Relaxed structures from a DFT study of these cases:
- tetrakis(dimethylamido)zirconium adsorbed on a full inhibitor layer of (dimethylamino)trimethylsilane (bound by SiMe3(NMe2) + H* → SiC3H9* + C2H7N; 3.0 per nm²) on hydroxylated monoclinic ZrO2(-111), with 4.5 bridging OH per nm²
- the reaction Zr(NMe2)4 → Zr(NMe2)3* + NMe2* (Zr(NMe2)4 = tetrakis(dimethylamido)zirconium) at a full inhibitor layer of (dimethylamino)trimethylsilane (bound by SiMe3(NMe2) + H* → SiC3H9* + C2H7N; 3.0 per nm²) on hydroxylated monoclinic ZrO2(-111), with 4.5 bridging OH per nm²
- the reaction O-[C3H9Si]* + Zr(NMe2)4 → O-Zr(NMe2)3* + [C3H9Si]NMe2 (Zr(NMe2)4 = tetrakis(dimethylamido)zirconium) at a full inhibitor layer of (dimethylamino)trimethylsilane (bound by SiMe3(NMe2) + H* → SiC3H9* + C2H7N; 3.0 per nm²) on hydroxylated monoclinic ZrO2(-111), with 4.5 bridging OH per nm²
- the reaction O-H* + Zr(NMe2)4 → O-Zr(NMe2)3* + HNMe2 (Zr(NMe2)4 = tetrakis(dimethylamido)zirconium) at a full inhibitor layer of (dimethylamino)trimethylsilane (bound by SiMe3(NMe2) + H* → SiC3H9* + C2H7N; 3.0 per nm²) on hydroxylated monoclinic ZrO2(-111), with 4.5 bridging OH per nm²
- tetrakis(dimethylamido)zirconium adsorbed on a full inhibitor layer of (dimethylamino)trimethylsilane (bound by SiMe3(NMe2) + H* → SiC3H9* + C2H7N; 3.0 per nm²), less one molecule per cell, on hydroxylated monoclinic ZrO2(-111), with 4.5 bridging OH per nm²
- the reaction O-H* + Zr(NMe2)4 → O-Zr(NMe2)3* + HNMe2 (Zr(NMe2)4 = tetrakis(dimethylamido)zirconium) at a full inhibitor layer of (dimethylamino)trimethylsilane (bound by SiMe3(NMe2) + H* → SiC3H9* + C2H7N; 3.0 per nm²), less one molecule per cell, on hydroxylated monoclinic ZrO2(-111), with 4.5 bridging OH per nm²
- the reaction Zr(NMe2)4 → Zr(NMe2)3* + NMe2* (Zr(NMe2)4 = tetrakis(dimethylamido)zirconium) at a full inhibitor layer of (dimethylamino)trimethylsilane (bound by SiMe3(NMe2) + H* → SiC3H9* + C2H7N; 3.0 per nm²), less one molecule per cell, on hydroxylated monoclinic ZrO2(-111), with 4.5 bridging OH per nm²
- the reaction O-[C3H9Si]* + Zr(NMe2)4 → O-Zr(NMe2)3* + [C3H9Si]NMe2 (Zr(NMe2)4 = tetrakis(dimethylamido)zirconium) at a full inhibitor layer of (dimethylamino)trimethylsilane (bound by SiMe3(NMe2) + H* → SiC3H9* + C2H7N; 3.0 per nm²), less one molecule per cell, on hydroxylated monoclinic ZrO2(-111), with 4.5 bridging OH per nm²

They can include metastable forms and reference structures, such as a clean host or a free molecule. Learned potentials proposed many of the starting structures, and made any amorphous part.

A slab (C17H60N4O78Si3Zr37), relaxed in r2SCAN+rVV10 with the first 45 atoms held:
199
Lattice="11.9703 0 0 -4.9808 11.1149 0 0 0 30" pbc="T T F"
H 0.136 2.003 6.001
H 6.455 5.707 6.001
H 0.808 9.414 6
H 7.439 2.711 6.131
H 1.79 6.416 6.131
H -3.862 10.115 6.135
O -0.314 2.757 6.399
O 6.005 6.461 6.4
O 0.357 10.167 6.4
O 7.946 3.331 6.665
O 2.297 7.037 6.664
O -3.355 10.739 6.665
O 10.665 0.424 7.316
O 5.014 4.129 7.315
O -0.636 7.834 7.316
O 4.149 0.677 7.63
O 8.146 0.699 7.563
Zr 9.684 2.355 7.648
O -1.501 4.382 7.631
O 2.496 4.404 7.561
Zr 4.033 6.059 7.648
O -3.155 8.109 7.562
O 4.819 8.087 7.63
Zr -1.617 9.764 7.648
Zr 3.741 2.632 8.046
Zr -1.91 6.337 8.046
Zr 4.411 10.042 8.046
Zr 6.226 0.108 8.101
Zr 0.575 3.813 8.1
Zr 6.894 7.518 8.101
O 1.751 2.014 8.175
O 8.07 5.719 8.178
O 2.42 9.424 8.178
Zr 0.501 0.4 8.405
Zr 6.821 4.106 8.405
Zr 1.17 7.811 8.405
O 5.89 2.14 8.743
O 0.24 5.845 8.743
O 6.559 9.55 8.743
O -0.659 2.231 9.026
O 5.661 5.936 9.027
O 0.01 9.641 9.027
O 8.57 3.07 9.241
O 2.919 6.775 9.241
O -2.731 10.48 9.241
O 3.799 3.008 9.986
O -1.866 6.7 9.987
O 4.465 10.421 9.988
O 6.672 0.177 10.322
O 1.023 3.885 10.299
O 7.348 7.589 10.31
O 0.25 0.31 10.538
O 6.567 4.021 10.535
O 0.916 7.733 10.546
Zr 6.214 9.442 10.846
Zr 5.561 2.03 10.864
Zr -0.1 5.737 10.857
O 4.259 0.465 11.093
Zr -0.259 2.316 11.121
O -1.403 4.174 11.094
Zr 6.058 6.024 11.13
O 4.923 7.873 11.063
Zr 0.399 9.743 11.207
Zr 8.611 3.524 11.276
Zr 2.962 7.252 11.264
Zr -2.667 10.957 11.269
O 9.746 1.728 11.404
O 4.105 5.444 11.412
O -1.575 9.15 11.402
Zr 8.418 0.17 11.593
Zr 2.785 3.874 11.566
Zr -2.87 7.564 11.578
O 1.821 1.861 11.87
O 8.115 5.541 11.913
O 2.485 9.275 11.889
O 7.294 1.985 12.073
O 1.652 5.692 12.055
O -4.001 9.401 12.088
O -1.087 6.724 12.423
O 5.222 10.342 12.44
O 4.565 2.971 12.45
O -0.208 2.725 13.123
O 6.136 6.504 13.157
O 0.443 10.082 13.242
O 8.903 3.594 13.5
O 3.258 7.315 13.461
O -2.327 11.062 13.52
O 8.127 0.063 13.708
O 2.459 3.757 13.661
O -3.215 7.427 13.684
Zr 1.548 1.764 14.018
Zr 2.183 9.151 14.033
Zr 7.841 5.444 14.066
O 0.252 0.195 14.282
O 0 5.149 14.331
Zr -3.571 9.467 14.27
Zr 4.547 3.305 14.415
O 6.563 3.885 14.409
Zr 2.022 5.709 14.362
Zr -1.113 6.99 14.397
Zr 5.243 10.707 14.387
Zr 7.699 2.025 14.479
O 0.936 7.534 14.502
O 5.704 1.491 14.619
Zr -1.243 3.551 14.604
Zr 5.063 7.273 14.63
O 6.452 8.886 14.643
O 9.85 1.585 14.927
O 4.097 5.37 14.924
O -1.607 8.987 14.916
Zr -0.601 11.01 14.954
O 4.007 9.11 15.111
O 3.271 1.812 15.157
O -2.36 5.418 15.153
O 0.46 2.741 15.688
O 1.25 10.075 15.679
O 6.65 6.312 15.794
H 0.972 3.473 16.093
O 1.697 5.238 16.357
O 7.784 2.229 16.489
N -3.683 10.018 16.568
H 1.556 10.251 16.57
H -0.014 0.547 16.685
H -0.131 8.029 16.699
H 7.919 7.953 16.664
H -2.855 10.581 16.796
H 5.855 3.445 16.909
H -0.999 6.455 16.938
H 6.215 10.046 16.874
H 3.814 10.462 17.003
O -0.976 10.907 16.973
H 4.441 4.543 17.143
H 2.751 8.224 17.101
H -2.409 8.461 17.128
C 7.088 10.665 17.108
C -3.464 8.706 17.194
C -0.244 7.149 17.337
H 10.862 2.229 17.415
H 8.732 4.532 17.409
Si 6.579 5.761 17.367
H 3.681 6.752 17.376
C 5.446 4.284 17.483
H 2.357 1.717 17.565
Si 1.359 6.21 17.621
C 2.837 7.345 17.742
Si 8.439 1.707 17.893
H 2.698 3.406 17.853
H 8.953 6.217 17.866
C 3.525 10.949 17.936
C 8.292 5.355 17.965
H 5.537 7.987 18.053
C 10.164 2.363 18.243
H -3.764 8.726 18.239
H 2.538 10.567 18.217
H 7.147 10.741 18.196
H -0.663 7.494 18.286
C 2.456 2.465 18.362
H 10.158 3.419 18.52
H 5.373 3.933 18.512
C 5.96 7.105 18.539
H 3.098 7.688 18.741
H 4.21 10.599 18.716
H 1.469 2.584 18.832
Zr 3.926 0.118 18.923
H 8.259 5.087 19.024
H 1.3 8.823 19.049
H 10.572 1.812 19.098
H 6.335 1.895 19.209
H 0.294 4.568 19.159
C 1.069 5.334 19.245
H 5.193 6.704 19.205
H 6.788 7.443 19.164
N 3.478 2.067 19.315
C 7.381 2.169 19.368
H 7.414 3.23 19.614
H 1.958 4.87 19.662
N -2.679 10.313 19.88
H 3.889 4.016 20.015
H 0.714 6.079 19.964
H -1.681 8.456 19.957
C 1.28 9.252 20.05
H 1.043 0.867 20.119
N 0.42 10.398 20.074
H 7.736 1.611 20.241
H -3.407 8.368 20.329
H 2.318 9.493 20.327
C 3.667 3.006 20.39
C -2.503 8.99 20.442
H 7.242 10.422 20.409
C -3.784 10.982 20.529
H 0.933 8.471 20.747
H 4.506 2.706 21.02
H 2.771 3.09 21.024
H 4.427 0.564 21.438
C 0.276 10.957 21.403
H -2.283 9.026 21.522
H -3.622 11.086 21.615
H 6.157 0.378 21.738
H 0.044 10.18 22.146

A slab (C15H53N3O78Si3Zr37), relaxed in r2SCAN+rVV10 with the first 45 atoms held:
189
Lattice="11.9703 0 0 -4.9808 11.1149 0 0 0 30" pbc="T T F"
H 0.136 2.003 6.001
H 6.455 5.707 6.001
H 0.808 9.414 6
H 7.439 2.711 6.131
H 1.79 6.416 6.131
H -3.862 10.115 6.135
O -0.314 2.757 6.399
O 6.005 6.461 6.4
O 0.357 10.167 6.4
O 7.946 3.331 6.665
O 2.297 7.037 6.664
O -3.355 10.739 6.665
O 10.665 0.424 7.316
O 5.014 4.129 7.315
O -0.636 7.834 7.316
O 4.149 0.677 7.63
O 8.146 0.699 7.563
Zr 9.684 2.355 7.648
O -1.501 4.382 7.631
O 2.496 4.404 7.561
Zr 4.033 6.059 7.648
O -3.155 8.109 7.562
O 4.819 8.087 7.63
Zr -1.617 9.764 7.648
Zr 3.741 2.632 8.046
Zr -1.91 6.337 8.046
Zr 4.411 10.042 8.046
Zr 6.226 0.108 8.101
Zr 0.575 3.813 8.1
Zr 6.894 7.518 8.101
O 1.751 2.014 8.175
O 8.07 5.719 8.178
O 2.42 9.424 8.178
Zr 0.501 0.4 8.405
Zr 6.821 4.106 8.405
Zr 1.17 7.811 8.405
O 5.89 2.14 8.743
O 0.24 5.845 8.743
O 6.559 9.55 8.743
O -0.659 2.231 9.026
O 5.661 5.936 9.027
O 0.01 9.641 9.027
O 8.57 3.07 9.241
O 2.919 6.775 9.241
O -2.731 10.48 9.241
O 3.791 3.02 9.983
O -1.853 6.7 9.986
O 4.471 10.421 9.994
O 6.674 0.179 10.32
O 1.023 3.886 10.303
O 7.351 7.598 10.31
O 0.255 0.31 10.543
O 6.558 4.018 10.532
O 0.913 7.733 10.548
Zr 6.205 9.442 10.844
Zr 5.556 2.038 10.857
Zr -0.09 5.732 10.861
O 4.913 7.881 11.044
O 4.253 0.467 11.061
Zr -0.262 2.323 11.132
O -1.4 4.166 11.08
Zr 6.052 6.027 11.129
Zr 0.403 9.743 11.201
Zr 8.613 3.523 11.274
Zr 2.955 7.252 11.271
Zr -2.657 10.971 11.261
O 9.752 1.723 11.405
O 4.102 5.451 11.425
O -1.575 9.141 11.419
Zr 8.423 0.17 11.596
Zr 2.774 3.885 11.585
Zr -2.859 7.539 11.561
O 1.807 1.872 11.881
O 8.111 5.536 11.884
O 2.489 9.28 11.883
O 7.296 1.983 12.06
O 1.644 5.698 12.063
O -3.998 9.395 12.097
O 4.533 2.958 12.435
O -1.097 6.653 12.45
O 5.262 10.353 12.468
O 6.145 6.569 13.132
O -0.212 2.744 13.154
O 0.445 10.124 13.215
O 8.93 3.584 13.487
O 3.258 7.335 13.477
O -2.342 11.067 13.482
O 8.138 0.07 13.697
O 2.449 3.791 13.694
O -3.208 7.409 13.653
Zr 1.554 1.764 14.035
Zr 7.844 5.437 14.045
Zr 2.183 9.174 14.033
Zr -3.581 9.443 14.171
O 6.549 3.886 14.291
Zr 7.687 2.035 14.44
Zr 4.544 3.322 14.393
Zr 2.039 5.775 14.43
Zr -1.127 6.989 14.426
O 0.879 7.595 14.401
Zr 5.254 10.711 14.426
O 0.299 0.167 14.453
O 5.698 1.509 14.581
O 0.045 5.166 14.558
Zr 5.078 7.285 14.64
Zr -1.249 3.541 14.66
O 6.485 8.899 14.723
O 4.145 5.37 14.888
Zr -0.595 11.036 14.915
O 9.848 1.586 14.951
O -1.713 8.994 14.957
O 3.271 1.821 15.144
O -2.376 5.392 15.142
O 4.018 9.124 15.106
O 1.276 10.138 15.647
O 0.481 2.687 15.704
O 6.722 6.268 15.699
H 1.003 3.302 16.233
O 7.746 2.369 16.418
O 1.981 5.937 16.448
H 1.267 9.964 16.591
H -3.492 10.246 16.585
H -0.653 7.967 16.735
H -1.167 6.237 16.923
O -0.893 10.899 16.895
H 5.933 3.499 17.048
H 4.423 4.492 17.085
H 7.528 8.836 17.129
H 4.212 10.811 17.138
H 4.146 7.094 17.23
H 10.095 3.927 17.324
Si 6.349 5.958 17.285
C -0.575 7.056 17.345
H 2.583 8.683 17.437
C -4.128 9.856 17.391
H 6.935 10.487 17.398
H 2.114 1.621 17.533
H -0.99 2.387 17.48
C 5.423 4.352 17.506
H 5.404 8.316 17.553
Si 1.209 6.612 17.72
C 5.104 7.281 17.734
Si 8.527 2.042 17.813
C 10.156 2.98 17.88
C 8.846 0.212 18.038
H 2.652 3.221 18.014
H 8.613 5.321 18.054
H 8.381 7.064 18.162
C 2.004 8.227 18.242
C 7.892 6.098 18.316
H -1.079 7.316 18.282
C 2.251 2.273 18.407
H 2.951 10.818 18.353
H 5.294 4.113 18.564
H 1.215 8.921 18.555
N -3.392 9.929 18.623
Zr -1.542 10.852 18.731
H 9.591 0.046 18.822
H 1.252 2.473 18.823
H 4.864 7.201 18.799
H 10.412 3.261 18.906
H 0.609 4.55 18.974
H 2.685 8.109 19.087
H 6.477 2.199 19.211
C 1.198 5.447 19.176
C 7.508 2.55 19.3
N 3.132 1.659 19.377
H 7.478 3.63 19.446
H 2.207 5.129 19.448
H 7.666 6.001 19.381
H 7.333 8.668 19.785
C -4.225 9.688 19.781
H 6.894 10.385 19.828
H 0.756 5.94 20.046
H 5.96 0.366 20.177
H 7.94 2.105 20.202
N -0.415 9.909 20.192
H 3.864 3.417 20.292
C 3.363 2.468 20.543
H -1.613 8.21 20.488
H 1.671 9.91 20.601
H -3.647 9.81 20.703
C 0.778 10.545 20.707
H 0.118 7.947 20.768
C -0.703 8.673 20.881
H 2.424 2.731 21.055
H 3.998 1.936 21.255
H 0.676 10.791 21.775
H -0.844 8.83 21.961

A slab (C17H60N4O78Si3Zr37), relaxed in r2SCAN+rVV10 with the first 45 atoms held:
199
Lattice="11.9703 0 0 -4.9808 11.1149 0 0 0 30" pbc="T T F"
H 0.136 2.003 6.001
H 6.455 5.707 6.001
H 0.808 9.414 6
H 7.439 2.711 6.131
H 1.79 6.416 6.131
H -3.862 10.115 6.135
O -0.314 2.757 6.399
O 6.005 6.461 6.4
O 0.357 10.167 6.4
O 7.946 3.331 6.665
O 2.297 7.037 6.664
O -3.355 10.739 6.665
O 10.665 0.424 7.316
O 5.014 4.129 7.315
O -0.636 7.834 7.316
O 4.149 0.677 7.63
O 8.146 0.699 7.563
Zr 9.684 2.355 7.648
O -1.501 4.382 7.631
O 2.496 4.404 7.561
Zr 4.033 6.059 7.648
O -3.155 8.109 7.562
O 4.819 8.087 7.63
Zr -1.617 9.764 7.648
Zr 3.741 2.632 8.046
Zr -1.91 6.337 8.046
Zr 4.411 10.042 8.046
Zr 6.226 0.108 8.101
Zr 0.575 3.813 8.1
Zr 6.894 7.518 8.101
O 1.751 2.014 8.175
O 8.07 5.719 8.178
O 2.42 9.424 8.178
Zr 0.501 0.4 8.405
Zr 6.821 4.106 8.405
Zr 1.17 7.811 8.405
O 5.89 2.14 8.743
O 0.24 5.845 8.743
O 6.559 9.55 8.743
O -0.659 2.231 9.026
O 5.661 5.936 9.027
O 0.01 9.641 9.027
O 8.57 3.07 9.241
O 2.919 6.775 9.241
O -2.731 10.48 9.241
O 3.785 3.01 9.991
O -1.857 6.691 9.987
O 4.469 10.41 9.992
O 6.671 0.182 10.327
O 1.028 3.883 10.306
O 7.347 7.594 10.31
O 0.258 0.312 10.542
O 6.567 4.022 10.534
O 0.911 7.724 10.55
Zr 6.207 9.442 10.848
Zr 5.537 2.049 10.882
Zr -0.081 5.727 10.858
O 4.249 0.467 11.078
Zr -0.256 2.327 11.122
O -1.398 4.17 11.086
Zr 6.054 6.024 11.131
O 4.922 7.882 11.088
Zr 0.398 9.743 11.203
Zr 8.616 3.531 11.268
Zr 2.954 7.242 11.268
Zr -2.66 10.965 11.264
O 9.745 1.732 11.389
O 4.099 5.453 11.399
O -1.584 9.137 11.401
Zr 8.426 0.17 11.578
Zr 2.805 3.869 11.617
Zr -2.858 7.537 11.563
O 1.808 1.871 11.895
O 8.109 5.547 11.9
O 2.487 9.272 11.877
O 7.299 1.986 12.076
O 1.649 5.682 12.072
O -4.009 9.386 12.101
O -1.096 6.658 12.446
O 4.569 3 12.456
O 5.275 10.399 12.457
O -0.22 2.725 13.144
O 6.116 6.459 13.165
O 0.403 10.075 13.216
O 8.897 3.605 13.472
O 3.25 7.302 13.468
O -2.404 11.036 13.464
O 8.126 0.036 13.674
O 2.46 3.777 13.746
O -3.195 7.424 13.671
Zr 1.519 1.739 14.036
Zr 2.15 9.166 14.013
Zr 7.831 5.431 14.066
Zr -3.597 9.448 14.182
Zr 7.652 1.987 14.377
Zr 2.038 5.768 14.413
Zr -1.121 6.991 14.416
O 0.869 7.595 14.4
Zr 5.221 10.697 14.422
O 5.659 1.446 14.477
Zr 4.534 3.297 14.52
O 6.591 3.86 14.518
O 0.033 5.174 14.52
O 0.284 0.152 14.581
Zr -1.271 3.554 14.624
Zr 5.053 7.258 14.64
O 6.421 8.895 14.58
O 9.808 1.635 14.902
O 4.162 5.375 14.967
O -1.685 9.037 14.981
Zr -0.611 11 14.988
O 3.23 1.731 15.107
O 3.988 9.098 15.081
O -2.38 5.4 15.152
O 0.432 2.724 15.714
O 6.835 6.455 15.744
O 1.268 10.102 15.68
H 0.954 3.398 16.168
H 1.72 10.783 16.204
O 7.581 1.516 16.366
O 1.952 5.928 16.415
H -0.511 7.993 16.678
H 7.484 9.514 16.68
H -2.918 8.644 16.786
H 10.602 0.039 16.856
N 4.812 3.065 16.878
H -1.089 6.274 16.877
H 5.03 2.075 17.01
O 4.213 0.049 17.056
H 6.813 3.639 17.111
H 4.132 10.165 17.055
H 1.529 0.872 17.19
H 2.796 2.597 17.216
H 9.313 3.766 17.157
H 3.179 4.336 17.222
Si 7.107 7.107 17.243
C 8.04 8.724 17.195
H 5.615 4.922 17.281
C -0.517 7.1 17.315
H 4.838 8.154 17.262
H 2.652 8.58 17.303
H 10.732 2.713 17.418
C 3.521 3.345 17.523
C 5.835 3.886 17.511
C 4.722 10.988 17.463
Si 8.637 1.407 17.603
Si 1.245 6.615 17.713
C 9.716 2.94 17.755
C 5.407 7.49 17.924
H 9.057 5.811 18.038
H 0.082 0.347 18.051
H 4.791 6.609 18.112
C 1.035 0.866 18.161
H -1.053 7.406 18.215
C 2.128 8.195 18.179
H -3.799 9.097 18.215
H 0.803 1.91 18.431
C 8.062 6.031 18.425
H 5.081 10.662 18.442
H 1.38 8.941 18.455
H 3.628 3.325 18.607
H 5.829 3.749 18.6
H 7.584 5.091 18.689
H 9.787 3.317 18.778
H 0.78 4.427 18.788
H 5.489 8.042 18.866
H 7.149 0.134 19.04
H 2.841 8.088 18.997
Zr -1.121 11.068 19.023
C 7.623 1.119 19.137
C 1.215 5.377 19.117
N 1.858 0.23 19.155
H 6.833 1.859 19.263
H 8.197 6.602 19.348
H 2.217 5.167 19.501
H 0.61 5.741 19.952
H -2.708 8.606 19.966
H 8.223 1.101 20.051
N -0.738 9.329 20.124
H 2.531 2.552 20.177
H -1.505 7.361 20.326
H -4.637 10.464 20.339
C 1.171 0.074 20.419
N 4.335 1.473 20.413
C -1.785 8.411 20.515
H 1.284 9.708 20.603
H 0.807 8.022 20.747
H 0.739 1.025 20.761
C 3.401 2.501 20.831
H 3.869 3.501 20.846
C 0.458 9.055 20.893
H 6.09 0.592 21.201
H -3.128 10.834 21.196
C 5.384 1.393 21.41
H 5.966 2.328 21.474
H -2.015 8.485 21.591
H 3.038 2.315 21.855
H 0.286 9.193 21.972
H 4.962 1.211 22.412

A slab (C9H36O78Si3Zr36), relaxed in r2SCAN+rVV10 with the first 45 atoms held:
162
Lattice="11.9703 0 0 -4.9808 11.1149 0 0 0 27.5" pbc="T T F"
H 0.136 2.003 6.001
H 6.455 5.707 6.001
H 0.808 9.414 6
H 7.439 2.711 6.131
H 1.79 6.416 6.131
H -3.862 10.115 6.135
O -0.314 2.757 6.399
O 6.005 6.461 6.4
O 0.357 10.167 6.4
O 7.946 3.331 6.665
O 2.297 7.037 6.664
O -3.355 10.739 6.665
O 10.665 0.424 7.316
O 5.014 4.129 7.315
O -0.636 7.834 7.316
O 4.149 0.677 7.63
O 8.146 0.699 7.563
Zr 9.684 2.355 7.648
O -1.501 4.382 7.631
O 2.496 4.404 7.561
Zr 4.033 6.059 7.648
O -3.155 8.109 7.562
O 4.819 8.087 7.63
Zr -1.617 9.764 7.647
Zr 3.741 2.632 8.046
Zr -1.91 6.337 8.046
Zr 4.411 10.042 8.046
Zr 6.226 0.108 8.101
Zr 0.575 3.813 8.1
Zr 6.894 7.518 8.101
O 1.751 2.014 8.175
O 8.07 5.719 8.178
O 2.42 9.424 8.178
Zr 0.501 0.4 8.405
Zr 6.821 4.106 8.405
Zr 1.17 7.811 8.405
O 5.89 2.14 8.743
O 0.24 5.845 8.743
O 6.559 9.55 8.743
O -0.659 2.231 9.026
O 5.661 5.936 9.027
O 0.01 9.641 9.027
O 8.57 3.07 9.241
O 2.919 6.775 9.241
O -2.731 10.48 9.241
O 3.795 3.026 9.983
O -1.866 6.706 9.99
O 4.469 10.417 9.998
O 6.684 0.173 10.315
O 1.022 3.891 10.296
O 7.353 7.601 10.324
O 0.248 0.31 10.544
O 6.567 4.022 10.536
O 0.915 7.732 10.544
Zr -0.098 5.733 10.849
Zr 5.556 2.031 10.852
Zr 6.222 9.441 10.864
O 4.252 0.473 11.041
Zr -0.262 2.326 11.126
O -1.405 4.162 11.069
Zr 6.054 6.033 11.132
O 4.917 7.88 11.055
Zr 0.396 9.74 11.173
Zr 8.614 3.525 11.278
Zr 2.957 7.251 11.28
Zr -2.674 10.962 11.251
O 9.753 1.717 11.423
O 4.103 5.456 11.419
O -1.571 9.139 11.393
Zr 8.426 0.155 11.596
Zr 2.775 3.893 11.577
Zr -2.869 7.564 11.602
O 1.812 1.886 11.863
O 8.106 5.544 11.907
O 2.466 9.271 11.918
O 7.294 1.974 12.073
O 1.643 5.696 12.06
O -3.997 9.403 12.128
O 4.572 2.997 12.428
O -1.107 6.631 12.442
O 5.232 10.324 12.478
O -0.178 2.788 13.139
O 6.131 6.534 13.158
O 0.423 10.16 13.186
O -2.318 11.086 13.388
O 8.915 3.588 13.481
O 3.282 7.318 13.483
O 8.122 0.048 13.713
O 2.478 3.789 13.697
O -3.208 7.432 13.71
Zr 1.566 1.773 14.01
Zr 7.856 5.443 14.06
Zr 2.153 9.177 14.058
O 0.262 0.21 14.31
Zr -3.529 9.506 14.328
Zr 7.676 1.993 14.422
Zr 4.574 3.308 14.386
Zr 2.079 5.773 14.437
Zr -1.093 6.953 14.404
O 0.91 7.591 14.376
Zr 5.251 10.71 14.432
O 5.671 1.457 14.506
O 6.599 3.856 14.51
Zr -1.24 3.541 14.641
O 0.091 5.146 14.588
Zr 5.086 7.276 14.669
O -1.486 8.934 14.762
O 6.493 8.948 14.799
Zr -0.688 10.982 14.766
O 9.84 1.626 14.917
O 4.189 5.349 14.937
O 3.304 1.82 15.149
O -2.361 5.369 15.143
O 3.985 9.114 15.099
O 0.483 2.636 15.716
O 6.808 6.367 15.695
O 1.082 10.137 15.752
O -2.616 10.587 16.015
H 1.013 3.273 16.211
H 1.595 10.861 16.157
H 1.929 0.23 16.422
O 7.626 1.581 16.418
O 2.037 6.013 16.432
H -0.607 7.843 16.813
H -1.115 6.106 16.949
H 10.705 0.174 17.018
H 9.476 3.815 17.088
H 4.278 10.232 17.147
H 4.702 8.053 17.233
Si 6.791 6.618 17.326
H -3.066 7.941 17.295
H -1.133 2.684 17.37
C -0.548 6.921 17.409
H 4.306 6.341 17.496
H 7.496 8.975 17.52
C 4.802 11.087 17.582
Si 8.684 1.502 17.664
C 9.845 2.99 17.71
H 6.855 4.173 17.712
C 5.036 7.126 17.716
H 2.152 8.79 17.735
Si 1.242 6.495 17.772
C 7.934 8.012 17.791
C 7.179 5.059 18.264
H -1.067 7.157 18.343
H 8.246 4.965 18.461
C 1.944 8.058 18.521
H 0.761 4.211 18.632
H 5.125 10.782 18.581
H 9.96 3.405 18.715
H 4.973 7.341 18.787
H 8.126 8.026 18.868
C 1.289 5.092 19.009
H 2.853 7.902 19.099
C 7.695 1.385 19.243
H 2.32 4.795 19.219
H 6.667 5.062 19.23
H 1.195 8.501 19.184
H 7.109 0.461 19.255
H 7 2.222 19.342
H 0.823 5.372 19.957
H 8.342 1.378 20.124
